Relaxed structures from a DFT study of a Si dangling bond (backed by three Si) near the interface of HfO2/SiO2 on Si(001) (model 2)

They can include metastable forms and reference structures, such as a clean host or a free molecule. Learned potentials proposed many of the starting structures, and made any amorphous part.

A periodic cell (H3Hf33O130Si122, charge +1), relaxed in r2SCAN:
288
Lattice="10.8885 0 0 0 10.8885 0 -0.2638 -0.329 39.0348" pbc="T T T"
O 7.953 8.008 0.151
O 2.746 8.066 0.242
O 2.637 2.587 0.348
Si 9.032 9.188 0.525
Si 7.265 1.549 0.647
Si 1.652 6.892 0.565
Si 6.809 6.932 0.61
Si 1.573 1.411 0.705
Si 3.838 9.201 0.704
Si 3.724 3.726 0.774
Si 8.839 3.332 1.06
Si 10.784 8.028 1.707
Si 5.419 2.502 1.832
Si 8.037 5.337 1.864
Si 10.791 2.514 2.01
Si 2.668 10.724 2.022
Si 8.09 10.727 2.045
Si 2.615 5.319 2.052
Si 5.362 8.046 2.053
Si 6.765 3.846 3.249
Si 9.501 6.648 3.198
Si 1.247 9.308 3.244
Si 4.091 1.179 3.309
Si 9.523 1.088 3.41
Si 1.238 3.944 3.354
Si 4.054 6.605 3.371
Si 6.708 9.403 3.398
Si 2.682 2.557 4.633
Si 2.639 7.979 4.646
Si 8.131 7.987 4.631
Si 8.129 2.513 4.67
Si 5.421 5.235 4.687
Si 10.777 5.301 4.68
Si -0.009 10.633 4.727
Si 5.361 10.732 4.755
Si 1.342 1.176 6.015
Si 4.033 3.894 6.04
Si 9.442 3.914 6.037
Si 1.287 6.637 6.027
Si 6.774 6.621 6.011
Si 3.974 9.342 6.044
Si 6.75 1.202 6.063
Si 9.466 9.317 6.06
Si -0.046 2.536 7.358
Si 5.395 2.554 7.422
Si 2.659 5.281 7.382
Si 8.096 5.269 7.407
Si 5.366 7.969 7.368
Si 10.828 7.97 7.418
Si 2.65 10.711 7.418
Si 8.102 10.707 7.399
Si 4.035 1.172 8.749
Si 9.476 1.189 8.739
Si 1.303 3.901 8.732
Si 6.737 9.32 8.735
Si 6.749 3.927 8.789
Si 4.013 6.63 8.768
Si 9.462 6.612 8.767
Si 1.287 9.343 8.777
Si 2.681 2.55 10.081
Si 8.157 2.576 10.125
Si 10.812 5.242 10.107
Si 5.373 5.279 10.143
Si 8.096 7.971 10.118
Si 5.383 10.685 10.092
Si 10.777 10.679 10.112
Si 2.658 7.998 10.15
Si 1.284 1.178 11.368
Si 6.782 1.162 11.39
Si 4.03 3.889 11.484
Si 1.248 6.614 11.462
Si 6.747 6.632 11.508
Si 9.416 9.328 11.515
Si 4.04 9.366 11.51
Si 9.495 3.933 11.561
Si 0.039 2.509 12.815
Si 5.458 2.487 12.765
Si 2.621 5.264 12.795
Si 8.053 10.733 12.848
Si 2.606 10.766 12.767
Si 8.07 5.287 12.932
Si 10.758 7.934 12.869
Si 5.437 8.03 12.884
Si 3.984 1.246 14.098
Si 9.508 1.176 14.124
Si 4.017 6.619 14.107
Si 1.278 9.355 14.099
Si 1.387 3.844 14.235
Si 6.742 3.805 14.243
Si 6.681 9.479 14.333
Si 9.36 6.685 14.372
Si 4.977 4.892 15.329
Si 3.404 3.114 15.439
Si 10.554 4.921 15.392
Si 2.816 8.162 15.385
Si 10.67 10.533 15.451
Si 8.387 2.649 15.553
Si 4.887 10.539 15.561
Si 8.293 8.46 15.715
O 9.435 3.849 15.906
O 3.886 9.287 15.909
O 9.549 9.464 16.019
H 0.436 0.282 16.624
H 5.285 5.241 16.745
O 0.472 5.324 16.722
O 2.078 7.471 16.653
O 8.049 1.879 16.944
O 5.053 0.403 17.001
O 3.799 2.711 17.003
O 7.565 8.319 17.187
Si 1.191 6.471 17.548
Si 4.648 1.685 17.931
O 0.006 7.332 18.22
Si 7.607 1.453 18.455
O 7.554 10.706 18.506
O 6.087 2.072 18.608
O 2.147 5.634 18.554
Si 7.579 9.095 18.628
O 3.884 7.454 19.099
O 3.586 1.494 19.163
O 8.907 8.622 19.424
O 4.193 9.979 19.427
O 6.332 8.517 19.517
O 8.653 2.024 19.552
Si 10.343 7.893 19.624
Si 3.078 6.196 19.736
Si 4.761 8.551 19.903
Si 3.635 0.336 20.265
O 4.194 5.178 20.263
O 0.585 8.769 20.303
O 10.463 3.81 20.577
O 9.953 6.595 20.582
Si 9.649 2.402 20.819
O 6.798 5.797 20.794
O 2.024 6.567 20.938
O 2.222 -0.122 20.963
O 10.733 1.156 21.008
Si 5.427 5.118 21.309
O 4.573 0.704 21.512
O 4.26 8.377 21.455
O 5.575 3.566 21.69
Hf 8.267 6.7 21.742
O 6.977 10.473 21.728
Hf 0.254 5.241 21.843
Hf 1.952 8.514 21.752
Si 1.013 0.547 21.938
O 8.768 2.451 22.189
O 9.112 8.648 22.238
Si 5.692 0.229 22.536
O 6.83 7.965 22.663
Si 7.711 9.367 22.677
O 0.669 10.02 22.707
O 9.213 5.438 22.848
O 5.084 5.767 22.816
O 1.671 1.582 22.943
O 0.57 7.366 22.993
O 0.009 3.701 23.067
O 2.044 5.028 23.144
O 6.096 1.498 23.473
Hf 5.416 3.525 23.629
Hf 4.925 7.726 23.645
O 2.921 8.202 23.555
O 5.394 9.993 23.7
Hf 9.126 3.33 23.933
Hf 1.631 3.195 24.137
Hf 10.369 8.873 24.057
O 8.149 10.069 24.071
O 3.692 2.79 24.323
O 7.207 3.993 24.284
Hf 1.958 6.567 24.491
O 8.946 7.731 24.994
Hf 6.7 0.381 25.238
O -0.116 2.414 25.218
O 3.817 6.537 25.194
O 8.276 1.86 25.277
O 6.146 7.508 25.302
O 0.642 5.224 25.359
O 0.086 10.258 25.437
O 0.653 7.829 25.637
O 5.222 4.356 25.869
O 9.098 4.479 25.931
Hf 9.966 6.339 26.133
O 5.839 1.939 26.154
O 2.059 3.35 26.157
Hf 9.818 0.833 26.294
Hf 3.929 2.716 26.423
Hf 7.179 3.592 26.406
Hf 7.498 8.549 26.469
O 5.723 10.025 26.46
O 8.229 10.472 26.551
Hf 5.164 6.274 26.769
Hf 0.228 3.711 27.031
Hf 1.215 9.425 27.176
O 3.337 0.936 27.252
O 3.109 8.751 27.254
O 6.845 5.224 27.545
O 8.953 7.534 27.502
O 9.733 2.323 27.691
O 0.071 0.053 27.899
O -0.172 5.548 27.876
O 6.254 7.759 27.86
Hf 4.506 10.094 28.143
O 7.239 2.785 28.314
O 3.876 3.457 28.333
O 3.827 6.166 28.269
O 1.117 2.716 28.535
O 0.746 8.012 28.495
O 6.476 10.096 29.093
Hf 2.881 1.838 29.168
O 2.329 10.057 29.202
Hf 9.93 7.103 29.305
Hf 2.724 7.688 29.279
O 4.612 0.816 29.435
Hf 10.505 1.374 29.448
Hf 7.167 4.479 29.529
Hf 6.601 1.259 29.577
O 8.611 0.754 29.654
O 4.452 8.594 29.673
O 8.881 5.415 29.756
Hf 6.398 8.101 29.898
Hf 4.124 4.747 30.01
O 5.928 6.013 30.011
O 8.54 8.399 30.094
O 5.649 3.181 30.272
O 1.485 1.237 30.497
O 2.709 6.01 30.54
O 2.899 3.242 30.816
O 10.498 10.445 30.799
O 10.486 2.839 31.041
O -0.169 6.421 31.022
O 1.822 8.207 31.098
Hf 1.627 10.176 31.182
Hf 8.522 10.285 31.232
O 7.841 3.791 31.385
O 6.987 1.092 31.519
Hf 9.689 4.699 31.584
O 6.767 9.178 31.689
Hf 1.377 2.712 32.02
O 3.367 10.387 32.074
O 4.937 4.733 32.154
Hf 6.129 2.854 32.317
Hf 1.546 6.512 32.263
O 0.795 4.566 32.51
O 5.355 7.424 32.631
O 1.107 0.733 32.913
O 4.658 1.626 32.916
Si 6.167 8.741 33.14
Si 4.731 6 33.175
O 8.865 10.335 33.213
Si 4.173 0.143 33.3
O 8.998 5.381 33.298
O 3.165 6.229 33.398
O 0.561 7.596 33.6
O 5.299 9.952 33.77
O 6.589 3.314 34.18
O 7.386 8.443 34.182
Si 1.646 0.915 34.425
O 1.588 2.611 34.394
O 5.609 5.756 34.505
O 3.125 0.326 34.578
Si 8.548 9.54 34.582
Si 9.238 5.147 34.862
O 10.183 3.811 35.023
Si 0.02 7.646 35.098
Si 6.408 4.532 35.194
O 9.897 8.906 35.243
Si 0.803 3.572 35.517
O 10.033 6.36 35.549
O 0.701 0.418 35.637
O 1.636 4.911 35.741
O 7.876 4.976 35.712
O 7.924 10.439 35.812
O 1.32 7.56 36.116
O 5.49 4.23 36.5
Si 1.928 6.177 36.716
O 0.745 2.688 36.88
O 3.547 6.189 36.912
Si 0.214 1.16 36.994
O 9.5 1.156 37.158
Si 8.355 0.009 37.285
Si 4.679 5.183 37.506
O 7.108 0.673 38.124
O 1.162 5.87 38.14
O 9.007 9.679 38.168
O 0.835 0.455 38.313
O 5.752 6.073 38.343
O 3.933 4.132 38.465
H 4.21 9.46 38.533

A periodic cell (H3Hf33O130Si122, charge +1), relaxed in HSE06:
288
Lattice="10.8885 0 0 0 10.8885 0 -0.2638 -0.329 39.0348" pbc="T T T"
O 7.971 7.977 0.184
O 2.745 8.065 0.283
O 2.657 2.579 0.372
Si 9.037 9.168 0.55
Si 1.656 6.89 0.597
Si 6.813 6.919 0.629
Si 1.598 1.399 0.713
Si 7.266 1.524 0.682
Si 3.847 9.19 0.732
Si 3.739 3.719 0.797
Si 8.841 3.305 1.153
Si 10.79 8.022 1.733
Si 5.427 2.496 1.862
Si 8.037 5.325 1.901
Si 10.83 2.497 2.031
Si 2.678 10.716 2.041
Si 2.624 5.31 2.072
Si 5.371 8.034 2.075
Si 8.095 10.704 2.068
Si 9.505 6.646 3.22
Si 4.093 1.176 3.329
Si 6.751 3.842 3.29
Si 1.244 9.312 3.261
Si 9.522 1.09 3.419
Si 1.247 3.944 3.378
Si 4.055 6.603 3.392
Si 6.707 9.395 3.423
Si 8.136 7.984 4.647
Si 8.13 2.509 4.684
Si 2.689 2.555 4.652
Si 5.42 5.235 4.709
Si 10.78 5.298 4.696
Si 2.637 7.981 4.657
Si -0.006 10.638 4.741
Si 5.36 10.728 4.772
Si 1.348 1.174 6.028
Si 9.448 3.908 6.048
Si 1.292 6.634 6.037
Si 6.781 6.618 6.025
Si 6.754 1.194 6.074
Si 4.036 3.89 6.057
Si 3.976 9.336 6.056
Si 9.472 9.317 6.069
Si -0.04 2.532 7.365
Si 5.404 2.55 7.428
Si 2.662 5.275 7.389
Si 8.1 5.262 7.412
Si 5.372 7.963 7.372
Si 10.835 7.968 7.422
Si 2.654 10.705 7.426
Si 8.106 10.701 7.406
Si 9.479 1.187 8.74
Si 1.306 3.898 8.737
Si 6.738 9.316 8.737
Si 4.04 1.17 8.751
Si 6.753 3.922 8.795
Si 4.016 6.626 8.769
Si 9.466 6.61 8.766
Si 1.29 9.34 8.782
Si 2.686 2.547 10.078
Si 8.164 2.573 10.123
Si 10.815 5.239 10.102
Si 5.374 5.274 10.139
Si 2.662 7.994 10.147
Si 8.098 7.967 10.112
Si 5.387 10.68 10.087
Si 10.778 10.676 10.108
Si 1.286 1.175 11.359
Si 6.787 1.157 11.38
Si 4.035 3.884 11.482
Si 1.252 6.608 11.453
Si 6.75 6.626 11.498
Si 9.417 9.325 11.508
Si 4.044 9.361 11.502
Si 9.501 3.93 11.556
Si 2.608 10.76 12.749
Si 0.045 2.507 12.805
Si 5.465 2.48 12.751
Si 2.623 5.258 12.783
Si 8.054 10.73 12.835
Si 8.072 5.281 12.917
Si 10.76 7.929 12.851
Si 5.441 8.022 12.868
Si 3.989 1.238 14.075
Si 9.512 1.173 14.11
Si 4.02 6.611 14.089
Si 1.282 9.347 14.078
Si 1.392 3.84 14.225
Si 6.749 3.796 14.226
Si 6.682 9.471 14.313
Si 9.361 6.68 14.35
Si 4.979 4.878 15.3
Si 3.408 3.102 15.411
Si 10.557 4.922 15.373
Si 2.818 8.155 15.362
Si 10.673 10.524 15.424
Si 8.396 2.649 15.537
Si 4.889 10.53 15.532
Si 8.297 8.454 15.689
O 9.437 3.854 15.881
O 3.889 9.28 15.875
O 9.554 9.452 15.98
H 0.438 0.267 16.601
O 2.081 7.466 16.63
H 5.285 5.228 16.714
O 0.464 5.336 16.704
O 8.067 1.885 16.931
O 5.059 0.391 16.971
O 3.806 2.695 16.973
O 7.577 8.321 17.165
Si 1.195 6.473 17.529
Si 4.656 1.671 17.899
O 0.021 7.337 18.211
Si 7.619 1.45 18.434
O 2.148 5.631 18.531
O 7.578 10.703 18.486
O 6.095 2.057 18.574
Si 7.582 9.093 18.604
O 3.599 1.482 19.135
O 3.9 7.427 19.073
O 8.896 8.598 19.413
O 4.156 9.958 19.394
O 8.654 2.021 19.541
O 6.322 8.534 19.485
Si 10.344 7.889 19.609
Si 3.079 6.184 19.716
Si 4.751 8.543 19.872
Si 3.63 0.324 20.235
O 4.183 5.165 20.259
O 0.573 8.769 20.297
O 10.466 3.797 20.57
O 9.954 6.594 20.567
Si 9.649 2.394 20.808
O 6.784 5.795 20.782
O 2.219 -0.117 20.945
O 2.022 6.566 20.911
O 10.732 1.149 20.999
Si 5.42 5.11 21.297
O 4.245 8.371 21.419
O 4.579 0.674 21.478
O 5.573 3.562 21.683
Hf 8.26 6.703 21.712
Hf 1.953 8.506 21.73
O 6.979 10.467 21.745
Hf 0.244 5.234 21.831
Si 1.014 0.543 21.923
O 8.773 2.442 22.178
O 9.092 8.649 22.259
Si 5.676 0.211 22.526
O 6.815 7.947 22.647
Si 7.683 9.35 22.696
O 0.678 10.016 22.696
O 9.204 5.438 22.811
O 5.078 5.75 22.807
O 1.662 1.579 22.931
O 0.572 7.361 22.982
O -0.003 3.706 23.069
O 2.025 5.022 23.137
O 6.056 1.481 23.47
O 2.92 8.178 23.527
Hf 5.407 3.53 23.62
Hf 4.92 7.719 23.638
O 5.368 9.969 23.676
Hf 9.116 3.324 23.922
Hf 10.379 8.859 24.042
Hf 1.616 3.186 24.128
O 8.084 10.027 24.108
O 3.682 2.813 24.323
O 7.199 3.98 24.279
Hf 1.958 6.56 24.479
O 8.956 7.721 24.983
Hf 6.68 0.391 25.238
O -0.13 2.412 25.212
O 3.816 6.55 25.191
O 8.267 1.856 25.269
O 6.143 7.511 25.293
O 0.647 5.226 25.368
O 0.06 10.246 25.434
O 0.655 7.825 25.619
O 5.222 4.372 25.865
O 9.095 4.479 25.914
O 5.829 1.961 26.145
O 2.044 3.333 26.148
Hf 9.97 6.337 26.131
Hf 9.806 0.832 26.293
Hf 3.926 2.748 26.42
Hf 7.175 3.598 26.401
Hf 7.512 8.559 26.435
O 5.71 10.039 26.454
O 8.213 10.487 26.555
Hf 5.169 6.291 26.77
Hf 0.22 3.706 27.024
O 3.091 8.793 27.241
Hf 1.192 9.416 27.171
O 3.346 0.977 27.273
O 6.84 5.226 27.541
O 8.972 7.558 27.485
O 9.733 2.319 27.686
O 6.285 7.769 27.839
O 0.065 0.054 27.892
O 10.689 5.537 27.873
Hf 4.487 10.128 28.137
O 7.232 2.796 28.314
O 3.871 3.505 28.329
O 3.83 6.206 28.27
O 1.109 2.72 28.535
O 0.745 7.994 28.484
O 6.464 10.122 29.088
Hf 2.895 1.898 29.176
O 2.315 10.028 29.215
Hf 9.922 7.107 29.301
Hf 2.719 7.725 29.287
O 4.605 0.838 29.442
Hf 10.511 1.377 29.448
Hf 7.163 4.491 29.528
Hf 6.6 1.272 29.58
O 4.463 8.616 29.646
O 8.611 0.767 29.67
O 8.868 5.436 29.771
Hf 6.41 8.135 29.867
Hf 4.129 4.792 30.014
O 5.932 6.034 30.001
O 8.547 8.425 30.083
O 5.645 3.204 30.272
O 1.502 1.251 30.494
O 2.716 6.049 30.545
O 2.894 3.282 30.813
O 10.5 10.479 30.816
O 10.492 2.851 31.037
O -0.171 6.425 31.019
O 1.805 8.226 31.111
Hf 1.628 10.194 31.191
Hf 8.523 10.304 31.248
O 7.839 3.798 31.38
O 6.984 1.106 31.521
Hf 9.687 4.706 31.586
O 6.779 9.168 31.692
Hf 1.377 2.73 32.016
O 3.359 10.396 32.095
O 4.947 4.761 32.154
Hf 6.128 2.872 32.317
Hf 1.54 6.524 32.264
O 0.787 4.576 32.505
O 5.342 7.444 32.672
O 1.123 0.768 32.924
O 4.654 1.642 32.904
Si 6.167 8.757 33.147
Si 4.725 6.013 33.188
O 8.858 10.345 33.232
Si 4.176 0.164 33.303
O 9.003 5.363 33.31
O 3.158 6.223 33.395
O 0.563 7.586 33.621
O 5.309 9.98 33.764
O 6.571 3.316 34.188
O 7.378 8.462 34.197
Si 1.659 0.941 34.436
O 1.589 2.631 34.416
O 5.593 5.752 34.52
O 3.139 0.358 34.587
Si 8.546 9.547 34.597
Si 9.233 5.143 34.874
O 10.181 3.815 35.053
Si 0.014 7.64 35.112
Si 6.396 4.532 35.202
O 9.895 8.904 35.246
Si 0.799 3.575 35.544
O 0.72 0.427 35.644
O 10.018 6.362 35.559
O 7.867 4.971 35.714
O 1.627 4.911 35.78
O 7.932 10.437 35.839
O 1.307 7.552 36.138
O 5.487 4.236 36.514
Si 1.92 6.178 36.748
O 0.74 2.685 36.9
Si 0.23 1.153 37.007
O 3.537 6.181 36.95
O 9.52 1.133 37.185
Si 8.364 0.001 37.311
Si 4.679 5.18 37.527
O 7.128 0.686 38.152
O 1.155 5.88 38.172
O 8.995 9.667 38.198
O 0.861 0.452 38.322
O 5.754 6.066 38.364
O 3.958 4.122 38.495
H 4.212 9.448 38.556

A periodic cell (H3Hf33O130Si122, net moment 1 μB), relaxed in HSE06:
288
Lattice="10.8885 0 0 0 10.8885 0 -0.2638 -0.329 39.0348" pbc="T T T"
O 7.962 7.979 0.197
O 2.74 8.061 0.285
O 2.679 2.57 0.364
Si 1.651 6.888 0.615
Si 9.028 9.168 0.566
Si 1.589 1.419 0.738
Si 7.347 1.602 0.671
Si 6.844 6.882 0.67
Si 8.948 3.384 0.828
Si 3.753 3.708 0.812
Si 3.848 9.18 0.751
Si 10.779 8.018 1.747
Si 5.466 2.514 1.866
Si 8.035 5.245 1.907
Si 10.791 2.516 1.979
Si 2.677 10.719 2.044
Si 2.621 5.303 2.08
Si 5.374 8.021 2.084
Si 8.096 10.734 2.057
Si 9.47 6.63 3.207
Si 4.097 1.195 3.317
Si 6.708 3.907 3.316
Si 1.224 9.33 3.267
Si 9.525 1.129 3.393
Si 1.215 3.933 3.357
Si 4.03 6.618 3.408
Si 6.702 9.416 3.41
Si 2.67 2.562 4.639
Si 8.116 7.987 4.634
Si 8.107 2.543 4.652
Si 5.37 5.237 4.728
Si 10.764 5.302 4.684
Si 2.61 7.999 4.66
Si 10.847 10.658 4.734
Si 5.352 10.743 4.765
Si 1.33 1.179 6.019
Si 9.43 3.914 6.037
Si 1.27 6.638 6.033
Si 6.751 6.628 6.019
Si 6.75 1.215 6.057
Si 3.994 3.899 6.069
Si 9.451 9.322 6.06
Si 3.964 9.35 6.051
Si 10.832 2.542 7.356
Si 5.386 2.559 7.417
Si 2.629 5.282 7.397
Si 8.082 5.273 7.4
Si 5.358 7.977 7.369
Si 10.815 7.975 7.415
Si 2.639 10.716 7.42
Si 8.088 10.712 7.396
Si 4.025 1.181 8.745
Si 9.463 1.195 8.731
Si 1.278 3.907 8.741
Si 6.719 9.331 8.733
Si 6.736 3.932 8.784
Si 3.997 6.636 8.763
Si 9.445 6.618 8.759
Si 1.273 9.348 8.773
Si 2.669 2.558 10.074
Si 8.146 2.582 10.115
Si 10.789 5.248 10.104
Si 5.357 5.283 10.131
Si 2.645 8.003 10.142
Si 8.081 7.979 10.105
Si 5.369 10.692 10.085
Si 10.763 10.686 10.101
Si 1.272 1.183 11.356
Si 6.77 1.168 11.377
Si 1.235 6.617 11.448
Si 4.019 3.894 11.477
Si 6.734 6.635 11.49
Si 9.403 9.334 11.501
Si 4.027 9.37 11.499
Si 9.48 3.937 11.555
Si 5.451 2.491 12.748
Si 2.592 10.768 12.749
Si 0.028 2.515 12.802
Si 2.607 5.267 12.779
Si 10.746 7.939 12.847
Si 8.04 10.739 12.83
Si 8.053 5.29 12.914
Si 5.426 8.03 12.861
Si 3.976 1.247 14.074
Si 9.497 1.181 14.107
Si 4.007 6.62 14.083
Si 1.266 9.356 14.079
Si 1.376 3.849 14.223
Si 6.733 3.807 14.226
Si 9.347 6.688 14.345
Si 6.669 9.478 14.308
Si 4.962 4.887 15.298
Si 3.394 3.11 15.408
Si 10.542 4.931 15.371
Si 2.81 8.165 15.355
Si 10.657 10.533 15.423
Si 8.384 2.659 15.531
Si 4.878 10.537 15.525
Si 8.286 8.46 15.682
O 9.425 3.861 15.889
O 3.876 9.291 15.882
O 9.538 9.462 15.991
H 0.418 0.275 16.604
O 2.085 7.468 16.632
H 5.264 5.237 16.715
O 0.44 5.348 16.712
O 8.059 1.895 16.934
O 5.056 0.394 16.974
O 3.798 2.701 16.976
O 7.57 8.325 17.169
Si 1.188 6.482 17.52
Si 4.651 1.676 17.892
O 0.024 7.361 18.209
Si 7.613 1.457 18.431
O 2.132 5.638 18.536
O 7.581 10.709 18.497
O 6.087 2.058 18.581
Si 7.578 9.098 18.601
O 3.595 1.484 19.135
O 3.903 7.422 19.076
O 8.883 8.591 19.427
O 4.138 9.953 19.394
O 8.646 2.028 19.544
O 6.318 8.546 19.491
Si 10.342 7.9 19.604
Si 3.07 6.185 19.713
Si 4.746 8.544 19.871
Si 3.627 0.327 20.231
O 4.168 5.161 20.266
O 0.564 8.781 20.306
O 10.466 3.798 20.577
O 9.961 6.598 20.56
Si 9.644 2.395 20.806
O 6.771 5.801 20.775
O 2.018 6.576 20.912
O 2.218 -0.11 20.951
O 10.727 1.15 20.998
Si 5.411 5.112 21.296
O 4.242 8.374 21.421
O 4.581 0.673 21.472
O 5.57 3.566 21.686
Hf 8.255 6.715 21.688
Hf 1.952 8.513 21.727
Hf 0.238 5.243 21.826
O 6.984 10.475 21.753
Si 1.01 0.549 21.925
O 8.775 2.442 22.182
O 9.092 8.657 22.264
Si 5.675 0.215 22.526
O 6.813 7.951 22.64
Si 7.681 9.352 22.7
O 0.677 10.024 22.701
O 9.191 5.451 22.793
O 5.074 5.753 22.807
O 1.652 1.593 22.93
O 0.571 7.367 22.982
O -0.012 3.728 23.081
O 2.025 5.029 23.136
O 6.05 1.486 23.471
O 2.917 8.187 23.527
Hf 5.402 3.538 23.622
Hf 4.917 7.726 23.634
O 5.362 9.972 23.673
Hf 9.11 3.327 23.924
Hf 10.38 8.861 24.044
Hf 1.611 3.198 24.132
O 8.073 10.024 24.118
O 3.677 2.821 24.325
O 7.196 3.985 24.278
Hf 1.958 6.567 24.477
O 8.958 7.723 24.983
Hf 6.676 0.397 25.241
O -0.133 2.416 25.214
O 3.816 6.558 25.188
O 8.265 1.861 25.27
O 6.142 7.52 25.289
O 0.652 5.231 25.371
O 0.056 10.25 25.438
O 0.656 7.829 25.618
O 5.219 4.38 25.864
O 9.094 4.487 25.911
O 5.826 1.97 26.142
Hf 9.974 6.343 26.134
O 2.041 3.336 26.151
Hf 9.805 0.837 26.299
Hf 3.923 2.755 26.425
Hf 7.173 3.606 26.401
Hf 7.515 8.565 26.431
O 5.705 10.047 26.453
O 8.21 10.496 26.561
Hf 5.171 6.301 26.77
Hf 0.22 3.709 27.03
O 3.092 8.802 27.237
Hf 1.194 9.425 27.177
O 3.346 0.986 27.275
O 6.842 5.234 27.537
O 8.974 7.565 27.483
O 9.734 2.326 27.69
O 6.289 7.777 27.835
O 0.067 0.063 27.894
O 10.689 5.539 27.874
Hf 4.486 10.135 28.141
O 7.233 2.802 28.309
O 3.87 3.513 28.331
O 3.831 6.214 28.264
O 1.11 2.726 28.541
O 0.745 7.999 28.482
O 6.461 10.129 29.083
Hf 2.897 1.905 29.184
O 2.315 10.033 29.214
Hf 9.92 7.116 29.306
Hf 2.719 7.73 29.287
O 4.606 0.846 29.442
Hf 10.513 1.381 29.459
Hf 7.165 4.496 29.528
Hf 6.604 1.277 29.582
O 4.464 8.62 29.642
O 8.614 0.772 29.665
O 8.868 5.445 29.769
Hf 6.413 8.142 29.868
Hf 4.131 4.797 30.02
O 5.935 6.04 29.995
O 8.548 8.431 30.081
O 5.649 3.208 30.268
O 1.508 1.255 30.5
O 2.717 6.054 30.538
O 2.897 3.286 30.818
O 10.501 10.49 30.818
O 10.494 2.846 31.049
O -0.167 6.431 31.014
O 1.806 8.232 31.107
Hf 1.63 10.2 31.203
Hf 8.522 10.319 31.265
O 7.845 3.798 31.37
O 6.997 1.109 31.52
Hf 9.694 4.711 31.586
O 6.781 9.179 31.684
Hf 1.381 2.731 32.032
O 4.953 4.765 32.144
O 3.37 10.392 32.088
Hf 6.134 2.881 32.323
Hf 1.544 6.531 32.269
O 0.794 4.583 32.494
O 5.352 7.448 32.648
O 1.137 0.761 32.928
O 4.666 1.639 32.88
Si 6.177 8.756 33.142
Si 4.737 6.02 33.181
O 8.852 10.349 33.238
Si 4.188 0.165 33.296
O 9.005 5.366 33.299
O 3.17 6.23 33.38
O 0.573 7.593 33.618
O 5.32 9.98 33.754
O 6.557 3.328 34.187
O 7.392 8.449 34.176
Si 1.673 0.943 34.446
O 1.59 2.635 34.404
O 5.609 5.765 34.505
O 3.16 0.37 34.577
Si 8.545 9.543 34.609
Si 9.238 5.145 34.868
O 10.191 3.821 35.027
Si 0.027 7.644 35.116
Si 6.393 4.543 35.213
O 9.907 8.908 35.233
O 10.02 6.368 35.542
Si 0.8 3.577 35.55
O 0.753 0.418 35.651
O 7.872 4.973 35.7
O 1.626 4.913 35.784
O 7.911 10.405 35.844
O 1.318 7.547 36.132
O 5.481 4.257 36.513
Si 1.926 6.176 36.769
O 0.733 2.674 36.886
Si 0.233 1.137 37.018
O 3.543 6.182 36.954
O 9.524 1.09 37.128
Si 8.354 -0.019 37.322
Si 4.686 5.188 37.559
O 7.124 0.667 38.149
O 1.149 5.887 38.176
O 8.998 9.647 38.196
O 0.865 0.458 38.332
O 5.763 6.065 38.387
O 3.951 4.122 38.498
H 4.208 9.439 38.572
